Relaxed structures from a DFT study of one Ir atom on free-standing graphene with a Stone-Wales defect

They can include metastable forms and reference structures, such as a clean host or a free molecule. Learned potentials proposed many of the starting structures, and made any amorphous part.

A slab (C72Ir, net moment 3 μB), relaxed in r2SCAN+rVV10:
73
Lattice="14.7285 0 0 -7.3642 12.7552 0 0 0 14" pbc="T T F"
C 5.481 8.047 5.639
C 6.715 8.718 5.649
C 4.235 8.767 5.638
C 4.199 10.17 5.648
C 6.653 10.093 5.676
C 5.422 10.804 5.676
C 5.523 6.666 5.838
C 3.018 8.112 5.838
C 7.965 8.09 5.867
C 3.031 10.939 5.866
C 4.3 6.009 6.031
C 6.774 5.974 5.955
C 3.061 6.724 6.031
C 8.001 6.676 5.961
C 1.794 8.849 5.954
C 1.788 10.263 5.96
C 6.799 4.572 6.141
C 9.233 5.98 6.136
C 0.567 8.171 6.141
C 9.137 8.878 6.064
C 7.724 10.896 6.051
C 0.569 10.982 6.135
C 5.581 12.133 6.051
C 3.127 12.348 6.063
C 11.784 0.247 6.184
C 9.254 0.315 6.193
C 8.035 3.86 6.217
C 9.268 4.558 6.224
C 10.43 6.726 6.216
C -4.348 8.167 6.195
C -0.668 8.884 6.217
C -5.672 10.325 6.185
C -0.68 10.301 6.223
C 0.616 12.392 6.215
C 6.747 0.35 6.342
C 9.288 1.725 6.279
C 8.046 2.445 6.288
C 10.55 2.406 6.345
C 10.507 3.843 6.343
C 5.569 3.894 6.284
C 4.342 4.631 6.287
C -3.063 6.014 6.343
C 1.847 6.072 6.287
C 0.595 6.766 6.284
C -1.898 8.187 6.289
C -3.143 8.902 6.28
C -3.184 10.335 6.346
C -1.919 11.017 6.343
C 7.029 12.167 6.342
C 11.804 1.676 6.403
C 6.797 1.764 6.352
C 5.577 2.488 6.42
C 11.714 4.574 6.414
C -0.627 6.07 6.421
C -1.865 6.765 6.353
C -4.444 11.056 6.404
C -1.889 12.428 6.414
C 3.134 3.989 6.544
C 1.895 4.705 6.544
C 4.24 0.398 6.566
C 4.339 1.816 6.589
C 13.041 2.409 6.622
C -1.768 3.867 6.567
C -0.59 4.662 6.589
C -4.428 12.494 6.622
C 3.175 2.6 6.716
C 0.671 4.045 6.716
C 1.791 0.602 6.847
C -0.368 1.848 6.847
C 0.297 0.506 6.91
C 1.965 1.969 6.893
C 0.73 2.682 6.893
Ir 6.953 12.038 8.362

A slab (C72Ir, net moment 3 μB), relaxed in r2SCAN+rVV10:
73
Lattice="14.7285 0 0 -7.3642 12.7552 0 0 0 14" pbc="T T F"
C 5.41 10.802 5.645
C 6.701 8.718 5.744
C 6.644 10.092 5.656
C 4.193 10.161 5.721
C 5.471 8.046 5.82
C 4.228 8.761 5.81
C 3.027 10.939 5.905
C 7.721 10.934 5.896
C 5.59 12.156 5.88
C 7.955 8.093 5.953
C 1.788 10.264 6.046
C 3.129 12.354 6.028
C 11.798 0.255 6.074
C 6.766 5.982 6.138
C 5.515 6.672 6.067
C 7.993 6.683 6.084
C 3.017 8.113 6.058
C 1.795 8.85 6.124
C 9.126 8.884 6.096
C -5.698 10.342 6.134
C 7.053 12.229 6.063
C 9.259 0.322 6.176
C 9.229 5.989 6.223
C 0.572 10.988 6.175
C 0.624 12.4 6.219
C 9.289 1.735 6.267
C 11.811 1.687 6.312
C 10.551 2.415 6.312
C 8.048 2.453 6.336
C 8.034 3.867 6.313
C 6.794 4.581 6.314
C 9.266 4.565 6.291
C 4.297 6.015 6.307
C 3.059 6.733 6.308
C 10.426 6.738 6.286
C -4.356 8.176 6.252
C 0.57 8.173 6.318
C -3.138 8.905 6.336
C -0.668 8.888 6.325
C -0.679 10.305 6.27
C -1.918 11.02 6.339
C 6.755 0.361 6.351
C 6.797 1.771 6.41
C 10.507 3.849 6.359
C -3.065 6.022 6.417
C -1.897 8.188 6.381
C -3.166 10.328 6.365
C -4.453 11.055 6.413
C -1.878 12.444 6.397
C 5.569 3.906 6.493
C 11.715 4.582 6.456
C -1.864 6.766 6.463
C 0.598 6.774 6.508
C 4.274 0.424 6.559
C 0.278 0.545 6.591
C 13.042 2.415 6.558
C 5.578 2.495 6.558
C -1.771 3.872 6.609
C 4.338 4.637 6.555
C -0.629 6.072 6.587
C 1.847 6.083 6.567
C -4.403 12.514 6.573
C 4.343 1.82 6.709
C -0.593 4.662 6.734
C -0.37 1.834 6.77
C 3.127 3.989 6.823
C 1.892 4.71 6.833
C 1.734 0.556 6.939
C 3.155 2.586 6.949
C 0.663 4.042 6.938
C 1.945 1.962 7.121
C 0.721 2.668 7.051
Ir -5.064 11.884 8.355

A slab (C72Ir, net moment 1 μB), relaxed in r2SCAN+rVV10:
73
Lattice="14.7285 0 0 -7.3642 12.7552 0 0 0 14" pbc="T T F"
C 6.653 10.077 5.648
C 6.706 8.703 5.729
C 5.421 10.791 5.658
C 5.477 8.034 5.823
C 4.236 8.752 5.834
C 4.203 10.153 5.753
C 7.963 8.082 5.912
C 7.736 10.911 5.878
C 5.612 12.145 5.894
C 9.138 8.878 6.031
C 3.035 10.927 5.961
C 11.809 0.228 6.134
C 6.771 5.971 6.137
C 5.521 6.661 6.074
C 7.998 6.671 6.055
C 3.024 8.103 6.083
C -5.675 10.336 6.074
C 1.795 10.254 6.094
C 7.068 12.214 6.058
C 3.134 12.337 6.1
C 9.233 5.98 6.181
C 10.43 6.732 6.224
C -4.347 8.17 6.18
C 1.801 8.842 6.152
C 0.576 10.978 6.23
C 9.262 0.307 6.255
C 9.285 1.726 6.339
C 10.506 3.84 6.342
C 8.035 3.857 6.332
C 6.797 4.572 6.33
C 9.267 4.556 6.275
C 4.305 6.007 6.325
C 3.065 6.721 6.324
C -1.896 8.187 6.342
C 0.574 8.166 6.326
C -3.139 8.903 6.271
C -0.665 8.882 6.322
C -3.181 10.336 6.314
C -0.676 10.298 6.297
C -4.441 11.064 6.312
C 0.626 12.389 6.291
C 6.751 0.348 6.422
C 11.804 1.663 6.412
C 8.043 2.443 6.387
C 10.531 2.413 6.366
C 11.72 4.586 6.4
C -3.061 6.021 6.355
C -1.861 6.763 6.417
C -1.917 11.015 6.363
C 6.795 1.759 6.469
C 5.571 3.896 6.52
C 0.601 6.767 6.506
C -1.885 12.428 6.46
C 4.242 0.393 6.613
C 0.337 0.504 6.587
C 13.042 2.435 6.573
C 5.577 2.482 6.596
C -1.766 3.904 6.563
C 4.348 4.632 6.582
C -0.625 6.07 6.567
C 1.85 6.067 6.57
C -4.426 12.494 6.559
C 4.337 1.808 6.74
C -0.592 4.662 6.716
C 1.777 0.588 6.77
C 3.136 3.984 6.846
C 1.894 4.694 6.836
C -0.382 1.77 6.939
C 3.172 2.585 6.946
C 0.665 4.016 6.957
C 1.952 1.949 7.055
C 0.73 2.655 7.125
Ir 12.824 1.542 8.352

A slab (C72Ir, net moment 3 μB), relaxed in r2SCAN+rVV10:
73
Lattice="14.7285 0 0 -7.3642 12.7552 0 0 0 14" pbc="T T F"
C 1.026 0.187 5.854
C 7.759 11.769 5.979
C 1.982 0.585 6.848
C 7.854 10.736 6.939
C -4.294 12.468 7.225
C -5.573 10.224 7.28
C -4.357 11.013 7.287
C 1.904 1.921 7.364
C 0.649 2.623 7.504
C 6.654 10.147 7.461
C 4.28 0.388 7.564
C -0.556 1.905 7.599
C 9.171 8.846 7.629
C -3.135 10.312 7.558
C 5.421 10.885 7.605
Ir 14.629 0.061 7.674
C 11.646 0.325 7.732
C 4.3 1.806 7.72
C 3.09 2.55 7.726
C 12.906 2.508 7.687
C 0.621 3.993 7.739
C -4.327 8.158 7.742
C -3.117 8.889 7.698
C -1.894 11.009 7.681
C 5.442 12.288 7.67
C -1.871 12.423 7.701
C 6.724 0.368 7.824
C 9.183 0.353 7.846
C 11.681 1.76 7.755
C 10.449 2.47 7.832
C -1.848 3.932 7.752
C 11.65 4.624 7.825
C -0.632 4.658 7.802
C -3.091 6.043 7.849
C 7.951 8.126 7.797
C -1.889 8.185 7.82
C 6.702 8.803 7.816
C 4.219 10.223 7.834
C -0.67 10.299 7.821
C 3.037 12.39 7.806
C 6.745 1.782 7.886
C 9.207 1.77 7.866
C 5.52 2.495 7.899
C 7.979 2.481 7.924
C 10.434 3.896 7.862
C 9.204 4.602 7.936
C 1.841 4.666 7.921
C 9.194 6.02 7.921
C -0.646 6.066 7.894
C 10.409 6.743 7.852
C -1.877 6.768 7.86
C -0.662 8.886 7.87
C 1.787 10.283 7.942
C 0.563 10.997 7.879
C 3.015 10.975 7.875
C 0.582 12.41 7.854
C 3.065 3.945 7.953
C 5.515 3.906 8.034
C 7.976 3.897 7.979
C 1.815 6.062 8.041
C 7.964 6.723 7.955
C 0.579 6.765 7.98
C 5.48 8.126 8.031
C 0.565 8.177 7.976
C 4.244 8.829 8.002
C 1.794 8.871 8.014
C 4.288 4.624 8.079
C 6.746 4.605 8.055
C 4.273 6.033 8.146
C 6.737 6.02 8.07
C 3.04 6.745 8.127
C 5.502 6.724 8.122
C 3.02 8.151 8.084

A slab (C72Ir, net moment 3 μB), relaxed in r2SCAN+rVV10:
73
Lattice="14.7285 0 0 -7.3642 12.7552 0 0 0 14" pbc="T T F"
C 7.761 11.648 5.81
Ir 13.902 0.484 5.895
C 1.024 0.042 6.175
C 7.88 10.668 6.832
C 1.983 0.54 6.993
C -0.613 2.016 7.054
C 5.392 12.284 7.089
C -5.568 10.215 7.272
C -4.333 11.005 7.328
C -4.263 12.445 7.306
C 11.624 0.344 7.39
C 1.875 1.889 7.42
C 0.62 2.586 7.435
C 12.874 2.57 7.436
C 6.685 10.145 7.362
C 5.468 10.908 7.385
C 11.652 1.795 7.475
C 4.292 0.377 7.643
C -3.118 10.305 7.626
C 10.436 2.486 7.724
C 9.176 8.852 7.686
C -1.878 11.005 7.749
C 3.042 12.405 7.651
C 9.188 0.366 7.781
C 4.286 1.798 7.805
C 9.198 1.781 7.807
C 3.064 2.533 7.799
C -1.863 3.948 7.759
C 0.601 3.951 7.831
C -4.323 8.166 7.833
C 6.714 8.817 7.814
C -3.105 8.887 7.785
C 4.262 10.259 7.76
C 3.043 10.989 7.782
C -1.856 12.418 7.767
C 6.735 0.369 7.864
C 6.74 1.783 7.926
C 7.971 2.487 7.931
C 10.424 3.908 7.859
C -0.632 4.65 7.878
C 11.637 4.636 7.879
C 7.955 8.134 7.852
C -1.877 8.183 7.919
C -0.645 8.885 7.947
C -0.649 10.297 7.877
C 1.814 10.291 7.926
C 0.584 11 7.891
C 0.595 12.416 7.856
C 5.508 2.492 7.965
C 3.053 3.93 8.028
C 7.966 3.903 8.008
C 1.821 4.639 8.033
C 9.195 4.61 7.975
C 9.19 6.028 7.998
C -3.093 6.051 7.955
C -0.64 6.059 8.007
C 7.961 6.732 8.022
C -1.87 6.766 7.973
C 10.408 6.752 7.952
C 5.493 8.141 8.033
C 0.582 8.179 8.047
C 1.813 8.88 8.038
C 4.267 8.859 7.989
C 5.507 3.906 8.089
C 4.279 4.621 8.138
C 6.738 4.609 8.101
C 6.735 6.027 8.119
C 1.814 6.051 8.13
C 0.586 6.763 8.081
C 3.041 8.166 8.099
C 4.273 6.036 8.19
C 5.502 6.735 8.155
C 3.045 6.75 8.172

A slab (C72Ir, net moment 3 μB), relaxed in r2SCAN+rVV10:
73
Lattice="14.7285 0 0 -7.3642 12.7552 0 0 0 14" pbc="T T F"
Ir 13.795 0.036 5.487
C 7.585 12.235 6.842
C 5.267 12.238 6.88
C 5.404 10.871 7.236
C 7.892 10.867 7.174
C 6.669 10.159 7.258
C 11.606 0.295 7.43
C 6.708 8.798 7.607
C -5.595 10.286 7.564
C 11.732 1.709 7.654
C 7.957 8.122 7.703
C 9.171 8.854 7.686
C 4.228 10.219 7.651
C 3.027 12.368 7.719
C 0.387 0.459 7.787
C 10.497 2.434 7.829
C 13.022 2.374 7.824
C -4.323 8.148 7.828
C 5.495 8.119 7.844
C -4.393 11.043 7.826
C 3.015 10.953 7.767
C 9.185 0.339 7.904
C -0.36 1.761 7.941
C 9.234 1.751 7.908
C 10.478 3.858 7.902
C 9.239 4.579 7.947
C 11.707 4.559 7.931
C 9.218 6 7.898
C 7.982 6.711 7.872
C 10.437 6.717 7.882
C 4.261 8.829 7.876
C -3.117 8.883 7.898
C -3.151 10.318 7.919
C 8.008 2.468 8.04
C -1.776 3.828 7.987
C 8.006 3.885 8.038
C -3.057 5.998 7.95
C 6.761 6.015 8.02
C -1.858 6.743 8.031
C -1.884 8.168 8.004
C -0.671 10.292 8.043
C 1.794 10.27 7.962
C -1.908 11.009 8.03
C 0.565 10.987 8.015
C 0.581 12.402 8.012
C 6.72 0.362 8.104
C 6.767 1.776 8.147
C 6.778 4.602 8.128
C 5.526 6.728 8.054
C 0.576 8.166 8.141
C 3.044 8.155 8.088
C -0.658 8.875 8.063
C 1.806 8.862 8.076
C -1.897 12.424 8.111
C -4.407 12.468 8.069
C 4.234 0.386 8.203
C 1.781 0.549 8.209
C -0.604 4.621 8.189
C -0.63 6.041 8.168
C 0.593 6.755 8.238
C 5.551 2.494 8.29
C 5.552 3.913 8.289
C 1.84 6.07 8.348
C 4.307 6.051 8.253
C 3.069 6.758 8.256
C 4.317 1.802 8.367
C 0.686 2.599 8.351
C 0.636 3.983 8.395
C 4.331 4.647 8.378
C 1.921 1.91 8.47
C 3.136 2.564 8.513
C 3.11 3.971 8.505
C 1.866 4.674 8.47

A slab (C72Ir, net moment 3 μB), relaxed in r2SCAN+rVV10:
73
Lattice="14.7285 0 0 -7.3642 12.7552 0 0 0 14" pbc="T T F"
Ir 12.824 1.547 5.646
C 1.95 1.951 6.949
C 0.728 2.658 6.878
C 0.663 4.018 7.05
C -0.384 1.772 7.061
C 3.17 2.587 7.061
C 1.775 0.589 7.23
C 3.134 3.986 7.166
C 1.892 4.695 7.175
C 4.335 1.81 7.266
C -0.594 4.664 7.29
C 4.24 0.395 7.391
C 0.334 0.506 7.411
C 13.04 2.436 7.427
C 5.574 2.484 7.412
C -1.768 3.906 7.44
C 4.346 4.634 7.431
C -0.627 6.071 7.441
C 1.848 6.068 7.443
C -4.429 12.495 7.442
C 6.793 1.761 7.537
C 5.569 3.897 7.491
C 0.599 6.769 7.505
C -1.888 12.429 7.544
C 6.749 0.349 7.583
C 11.801 1.664 7.588
C 8.041 2.444 7.619
C 10.528 2.415 7.636
C 11.717 4.588 7.603
C -3.064 6.023 7.649
C -1.863 6.765 7.589
C -1.92 11.017 7.641
C 9.26 0.309 7.748
C 9.283 1.727 7.664
C 10.504 3.841 7.661
C 8.032 3.859 7.675
C 6.794 4.573 7.681
C 9.265 4.557 7.73
C 4.302 6.009 7.689
C 3.062 6.722 7.691
C -1.899 8.189 7.664
C 0.572 8.167 7.684
C -3.141 8.904 7.733
C -0.667 8.884 7.686
C -3.183 10.338 7.688
C -0.678 10.3 7.708
C -4.443 11.065 7.688
C 0.623 12.391 7.713
C 9.231 5.982 7.824
C 10.428 6.733 7.78
C -4.349 8.172 7.823
C 0.574 10.98 7.776
C 11.806 0.229 7.866
C 6.768 5.972 7.874
C 5.518 6.662 7.939
C 3.022 8.104 7.93
C 1.799 8.843 7.859
C -5.677 10.338 7.926
C 1.792 10.256 7.914
C 7.065 12.216 7.938
C 3.131 12.338 7.903
C 7.996 6.673 7.952
C 9.136 8.88 7.972
C 3.033 10.928 8.045
C 7.961 8.084 8.093
C 7.734 10.912 8.12
C 5.61 12.147 8.104
C 5.474 8.035 8.188
C 4.234 8.754 8.177
C 6.704 8.705 8.277
C 4.201 10.155 8.254
C 5.419 10.793 8.344
C 6.651 10.079 8.354

A slab (C72Ir, net moment 3 μB), relaxed in r2SCAN+rVV10:
73
Lattice="14.7285 0 0 -7.3642 12.7552 0 0 0 14" pbc="T T F"
C 5.482 8.058 5.488
C 6.714 8.738 5.489
C 4.251 8.784 5.52
C 6.672 10.117 5.537
C 5.507 6.661 5.609
C 3.029 8.107 5.634
C 7.963 8.096 5.635
C 4.235 10.194 5.602
C 4.279 5.979 5.726
C 6.753 5.971 5.702
C 3.047 6.698 5.72
C 7.981 6.682 5.707
C 1.812 8.845 5.746
C 5.459 10.842 5.653
C 9.211 5.987 5.85
C 0.581 8.154 5.84
C 9.148 8.877 5.802
C 1.819 10.261 5.823
C 3.062 10.949 5.806
C 7.78 10.919 5.8
C 4.302 4.585 5.924
C 6.769 4.565 5.861
C 1.824 6.022 5.883
C 0.593 6.741 5.899
C 10.412 6.735 5.893
C -4.343 8.167 5.889
C -1.884 8.171 5.948
C -0.649 8.869 5.925
C -5.635 10.318 5.939
C 8.02 2.445 6.047
C 5.537 3.872 5.965
C 8.004 3.86 5.955
C 9.232 4.567 5.955
C -3.085 6.032 5.978
C -0.632 6.047 6.015
C -1.867 6.753 5.97
C -3.123 8.884 5.969
C -0.65 10.283 5.99
C 0.597 10.973 5.962
C 0.643 12.384 6.046
C 3.162 12.36 6.011
C 6.767 0.339 6.114
C 9.271 0.318 6.066
C 9.263 1.733 6.093
C 6.779 1.753 6.095
C 5.545 2.467 6.116
C 3.081 3.917 6.131
C 10.466 3.863 6.085
C 1.849 4.63 6.095
C 11.665 4.612 6.084
C -3.145 10.305 6.083
C -1.885 10.993 6.101
C 5.66 12.167 6.063
C 11.82 0.271 6.175
C 10.506 2.428 6.165
C -0.613 4.648 6.21
C -4.394 11.018 6.179
C 7.161 12.171 6.221
C -1.852 12.405 6.17
C 4.283 0.367 6.311
C 11.751 1.721 6.341
C 4.311 1.784 6.286
C -1.832 3.93 6.264
C 0.63 3.964 6.323
C 3.101 2.528 6.375
C -4.339 12.439 6.437
C 12.913 2.538 6.559
C 1.902 1.882 6.728
C 0.654 2.622 6.745
C 1.901 0.47 6.824
C -0.598 2.06 7.108
C 0.563 0.054 7.162
Ir 14.236 0.788 8.512

A slab (C72Ir, net moment 3 μB), relaxed in r2SCAN+rVV10:
73
Lattice="14.7285 0 0 -7.3642 12.7552 0 0 0 14" pbc="T T F"
Ir 6.411 11.712 5.527
C 5.411 10.806 7.086
C 5.478 8.053 7.25
C 6.713 8.708 7.18
C 6.654 10.089 7.156
C 4.172 10.167 7.158
C 4.225 8.777 7.252
C 7.965 8.101 7.405
C 3.028 10.951 7.39
C 5.609 12.185 7.405
C 5.521 6.686 7.521
C 3.018 8.13 7.529
C 1.789 10.282 7.548
C 7.722 10.926 7.493
C 3.131 12.379 7.55
C 11.775 0.289 7.621
C 6.773 5.996 7.608
C 8.001 6.693 7.551
C 1.797 8.869 7.612
C 9.141 8.9 7.566
C -5.666 10.349 7.648
C 9.257 0.339 7.713
C 9.238 6.001 7.705
C -4.345 8.19 7.721
C 0.57 11.006 7.701
C 7.055 12.216 7.695
C 9.291 1.75 7.81
C 8.038 3.883 7.824
C 6.8 4.597 7.808
C 9.27 4.581 7.795
C 4.305 6.038 7.783
C 10.434 6.748 7.764
C 3.066 6.753 7.786
C 0.57 8.193 7.812
C -3.142 8.926 7.814
C -0.666 8.908 7.826
C -0.678 10.326 7.792
C 0.618 12.417 7.758
C 6.749 0.374 7.9
C 11.809 1.703 7.856
C 6.8 1.788 7.948
C 10.549 2.433 7.852
C 8.046 2.469 7.869
C 10.511 3.866 7.876
C -3.059 6.036 7.906
C -1.896 8.209 7.873
C -3.182 10.36 7.851
C -1.919 11.042 7.872
C -4.444 11.086 7.863
C 5.575 3.923 7.99
C 11.72 4.596 7.958
C 4.35 4.664 8.048
C -1.861 6.788 7.953
C 0.599 6.795 7.995
C -1.889 12.454 7.954
C 4.237 0.423 8.105
C 0.321 0.561 8.129
C 13.053 2.43 8.075
C 5.581 2.511 8.073
C -1.762 3.884 8.107
C -0.626 6.094 8.078
C 1.853 6.105 8.052
C -4.43 12.525 8.076
C 4.342 1.839 8.216
C -0.589 4.684 8.219
C 1.771 0.628 8.255
C -0.351 1.849 8.252
C 3.141 4.02 8.306
C 1.901 4.735 8.307
C 3.178 2.619 8.398
C 0.669 4.065 8.398
C 1.961 1.988 8.473
C 0.732 2.696 8.471

A slab (C72Ir, net moment 3 μB), relaxed in r2SCAN+rVV10:
73
Lattice="14.7285 0 0 -7.3642 12.7552 0 0 0 14" pbc="T T F"
Ir 6.158 11.039 5.904
C 1.981 2.023 6.767
C 0.754 2.729 6.765
C 1.786 0.651 6.931
C -0.334 1.871 6.926
C 3.191 2.644 6.921
C 0.686 4.089 6.92
C 0.345 0.59 7.017
C 4.247 0.437 7.145
C 4.353 1.856 7.088
C 13.064 2.444 7.125
C -1.752 3.898 7.145
C 3.15 4.037 7.09
C -0.577 4.701 7.088
C 1.912 4.75 7.09
C -4.419 12.539 7.128
C 11.816 1.716 7.328
C 6.807 1.799 7.349
C 5.587 2.524 7.264
C 11.728 4.607 7.302
C -0.616 6.104 7.266
C -4.431 11.1 7.334
C -1.881 12.466 7.301
C 6.755 0.386 7.365
C 9.298 1.762 7.432
C 10.556 2.447 7.379
C 8.054 2.481 7.421
C 5.581 3.932 7.405
C 10.518 3.878 7.383
C 4.354 4.67 7.389
C -3.051 6.046 7.367
C 1.857 6.109 7.392
C -1.854 6.799 7.351
C 0.605 6.802 7.408
C -1.888 8.22 7.424
C -3.133 8.938 7.437
C -3.171 10.371 7.383
C -1.91 11.053 7.384
C 7.065 12.223 7.397
C 9.26 0.349 7.512
C 11.772 0.297 7.502
C 8.046 3.894 7.5
C 9.279 4.591 7.5
C 10.441 6.758 7.5
C -4.337 8.199 7.518
C -0.66 8.919 7.502
C -0.672 10.336 7.501
C -5.651 10.356 7.531
C 0.624 12.427 7.497
C 6.808 4.604 7.572
C 9.246 6.011 7.588
C 0.574 8.202 7.574
C 9.149 8.91 7.645
C 0.574 11.017 7.585
C 5.596 12.17 7.565
C 3.133 12.385 7.628
C 4.306 6.037 7.683
C 3.065 6.751 7.687
C 7.741 10.937 7.653
C 6.783 6.003 7.775
C 8.013 6.703 7.769
C 1.798 8.878 7.775
C 1.791 10.295 7.764
C 3.032 10.966 7.835
C 5.529 6.689 7.899
C 3.016 8.134 7.904
C 7.977 8.115 7.852
C 5.417 10.8 7.899
C 6.66 10.103 7.967
C 4.185 10.181 8.026
C 5.486 8.069 8.096
C 6.723 8.727 8.055
C 4.234 8.787 8.094

A slab (C72Ir, net moment 3 μB), relaxed in r2SCAN+rVV10:
73
Lattice="14.7285 0 0 -7.3642 12.7552 0 0 0 14" pbc="T T F"
Ir 13.513 0.018 5.856
C 14.148 0.369 7.787
C 5.526 12.397 7.785
C 11.653 0.372 7.939
C -0.594 1.804 7.939
C 5.539 10.961 7.936
C -6.709 12.394 7.939
C 1.868 0.357 8.006
C 1.862 1.779 8.017
C 11.671 1.778 8.023
C 0.633 2.495 8.007
C 12.907 2.493 8.022
C 4.312 10.271 8.005
C 6.766 10.273 8.017
C 3.083 10.987 8.016
C 8.003 10.988 8.018
C 3.077 12.409 8.007
C 4.316 0.36 8.087
C 6.767 0.36 8.105
C 9.217 0.362 8.067
C 4.314 1.775 8.086
C 6.767 1.777 8.111
C 9.22 1.778 8.091
C 3.084 2.484 8.064
C 5.54 2.485 8.107
C 7.993 2.487 8.116
C 10.447 2.487 8.088
C -1.823 3.906 8.086
C 0.633 3.909 8.065
C 3.085 3.904 8.085
C 5.541 3.902 8.115
C 7.994 3.902 8.132
C 10.449 3.904 8.122
C -0.596 4.615 8.088
C 1.861 4.614 8.087
C 4.312 4.611 8.106
C 6.766 4.61 8.13
C 9.223 4.611 8.139
C 11.677 4.614 8.121
C -3.05 6.029 8.137
C -0.596 6.032 8.113
C 1.86 6.03 8.103
C 4.313 6.027 8.108
C 6.767 6.027 8.129
C 9.224 6.029 8.145
C -1.822 6.738 8.129
C 0.632 6.739 8.109
C 3.086 6.736 8.102
C 5.541 6.734 8.111
C 7.995 6.737 8.135
C 10.45 6.737 8.144
C -4.278 8.154 8.134
C -1.821 8.155 8.128
C 0.633 8.155 8.106
C 3.085 8.152 8.087
C 5.541 8.151 8.085
C 7.996 8.152 8.116
C -3.049 8.864 8.127
C -0.596 8.864 8.113
C 1.86 8.862 8.085
C 4.312 8.857 8.063
C 6.768 8.86 8.081
C 9.225 8.861 8.116
C -5.502 10.279 8.082
C -3.048 10.279 8.111
C -0.595 10.281 8.106
C 1.861 10.282 8.064
C -4.276 10.988 8.085
C -1.822 10.989 8.108
C 0.631 10.991 8.086
C -4.272 12.404 8.064
C -1.822 12.406 8.103
C 0.629 12.406 8.089

A slab (C72), relaxed in r2SCAN+rVV10:
72
Lattice="14.7285 0 0 -7.3642 12.7552 0 0 0 14" pbc="T T F"
C 1.859 0.36 0.019
C 4.314 0.36 0.019
C 6.768 0.36 0.02
C 9.223 0.36 0.02
C 11.678 0.359 0.02
C 14.132 0.36 0.019
C -0.596 1.777 0.019
C 1.859 1.777 0.02
C 4.314 1.777 0.02
C 6.768 1.777 0.019
C 9.223 1.777 0.019
C 11.678 1.777 0.019
C 0.631 2.485 0.02
C 3.086 2.486 0.02
C 5.541 2.486 0.019
C 7.996 2.486 0.018
C 10.45 2.486 0.018
C 12.905 2.485 0.019
C -1.823 3.903 0.018
C 0.632 3.903 0.019
C 3.086 3.903 0.02
C 5.541 3.903 0.018
C 7.996 3.903 0.017
C 10.45 3.903 0.017
C -0.596 4.611 0.018
C 1.859 4.611 0.019
C 4.314 4.611 0.019
C 6.768 4.611 0.017
C 9.223 4.611 0.016
C 11.678 4.611 0.016
C -3.051 6.028 0.015
C -0.596 6.028 0.017
C 1.859 6.028 0.019
C 4.314 6.029 0.018
C 6.768 6.029 0.016
C 9.223 6.028 0.015
C -1.823 6.737 0.016
C 0.631 6.737 0.018
C 3.086 6.737 0.019
C 5.541 6.737 0.017
C 7.996 6.737 0.015
C 10.45 6.737 0.014
C -4.278 8.154 0.015
C -1.823 8.154 0.016
C 0.632 8.154 0.018
C 3.086 8.154 0.019
C 5.541 8.154 0.017
C 7.996 8.154 0.015
C -3.051 8.863 0.016
C -0.596 8.863 0.018
C 1.859 8.863 0.019
C 4.313 8.863 0.018
C 6.768 8.863 0.016
C 9.223 8.863 0.015
C -5.505 10.28 0.016
C -3.051 10.28 0.017
C -0.596 10.28 0.019
C 1.859 10.28 0.02
C 4.314 10.28 0.019
C 6.768 10.28 0.017
C -4.278 10.989 0.017
C -1.823 10.989 0.018
C 0.631 10.989 0.02
C 3.086 10.989 0.02
C 5.541 10.989 0.019
C 7.996 10.989 0.017
C -6.733 12.406 0.019
C -4.278 12.406 0.019
C -1.823 12.406 0.019
C 0.632 12.406 0.02
C 3.086 12.406 0.02
C 5.541 12.406 0.019
